Relaxed surfaces of Ta6SnSb (Pm-3)

Miller indices refer to the conventional cell with roughly a = 5.3 Å. A slab's termination, or an adsorbate's site, needn't be the most stable one. Unless it was free, the lattice is the bulk crystal's, which may come from another functional.

A (100) slab (2 Sb, 2 Sn and 12 Ta atoms), relaxed in RPBE with the first 11 atoms held:
16
Lattice="5.3392 0 0 0 5.3392 0 0 0 24.2497" pbc="T T F"
Sb 2.67 2.67 6.072
Ta 1.331 0 6.41
Ta 4.008 0 6.41
Ta 0 2.67 7.324
Sn 0 0 8.87
Ta 2.67 1.341 8.87
Ta 2.67 3.998 8.87
Ta 0 2.67 10.211
Ta 1.341 0 11.539
Ta 3.998 0 11.539
Sb 2.67 2.67 11.539
Ta 0 2.67 12.899
Ta 2.67 1.375 14.13
Ta 2.67 3.964 14.13
Sn 0 0 14.339
Ta 0 2.67 15.433

A (100) slab (2 Sb, 2 Sn and 12 Ta atoms), relaxed in RPBE with the first 9 atoms held:
16
Lattice="5.3392 0 0 0 5.3392 0 0 0 24.2497" pbc="T T F"
Ta 0 2.67 6.34
Sn 0 0 7.418
Ta 2.67 1.375 7.628
Ta 2.67 3.965 7.628
Ta 0 2.67 8.882
Ta 1.341 0 10.211
Ta 3.998 0 10.211
Sb 2.67 2.67 10.211
Ta 0 2.67 11.539
Sn 0 0 12.765
Ta 2.67 1.33 12.896
Ta 2.67 4.009 12.896
Ta 0 2.67 14.408
Ta 1.327 0 15.279
Ta 4.012 0 15.279
Sb 2.67 2.67 15.676

A (100) slab with OH added as an adsorbate (1 H, 1 O, 2 Sb, 2 Sn and 12 Ta atoms), relaxed in RPBE with the first 11 atoms held:
18
Lattice="5.3392 0 0 0 5.3392 0 0 0 24.2497" pbc="T T F"
Sb 2.67 2.67 6.072
Ta 1.331 0 6.41
Ta 4.008 0 6.41
Ta 0 2.67 7.324
Sn 0 0 8.87
Ta 2.67 1.341 8.87
Ta 2.67 3.998 8.87
Ta 0 2.67 10.211
Ta 1.341 0 11.539
Ta 3.998 0 11.539
Sb 2.67 2.67 11.539
Ta 5.334 2.67 12.901
Ta 2.658 1.372 14.086
Ta 2.656 3.967 14.086
Sn 5.337 0.001 14.396
Ta 0.595 2.672 15.637
O 0.944 2.682 17.523
H 1.731 2.701 18.087

A (100) slab with OH added as an adsorbate (1 H, 1 O, 2 Sb, 2 Sn and 12 Ta atoms), relaxed in RPBE with the first 9 atoms held:
18
Lattice="5.3392 0 0 0 5.3392 0 0 0 24.2497" pbc="T T F"
Ta 0 2.67 6.34
Sn 0 0 7.418
Ta 2.67 1.375 7.628
Ta 2.67 3.965 7.628
Ta 0 2.67 8.882
Ta 1.341 0 10.211
Ta 3.998 0 10.211
Sb 2.67 2.67 10.211
Ta 0 2.67 11.539
Sn 0 5.336 12.799
Ta 2.669 1.342 12.894
Ta 2.669 4.015 12.866
Ta 5.334 2.649 14.322
Ta 1.297 0.041 15.377
Ta 4.032 0.041 15.373
Sb 2.664 2.7 15.581
O 5.333 5.265 17.105
H 5.331 4.439 17.614

A (100) slab (2 Sb, 2 Sn and 12 Ta atoms), relaxed in RPBE with the first 11 atoms held:
16
Lattice="5.3392 0 0 0 5.3392 0 0 0 24.2497" pbc="T T F"
Sb 2.67 2.67 6.072
Ta 1.331 0 6.41
Ta 4.008 0 6.41
Ta 0 2.67 7.324
Sn 0 0 8.87
Ta 2.67 1.341 8.87
Ta 2.67 3.998 8.87
Ta 0 2.67 10.211
Ta 1.341 0 11.539
Ta 3.998 0 11.539
Sb 2.67 2.67 11.539
Ta 0.009 2.67 12.947
Ta 2.641 1.359 14.076
Ta 2.638 3.984 14.075
Sn 5.295 0.003 14.424
Ta 0.596 2.674 15.484
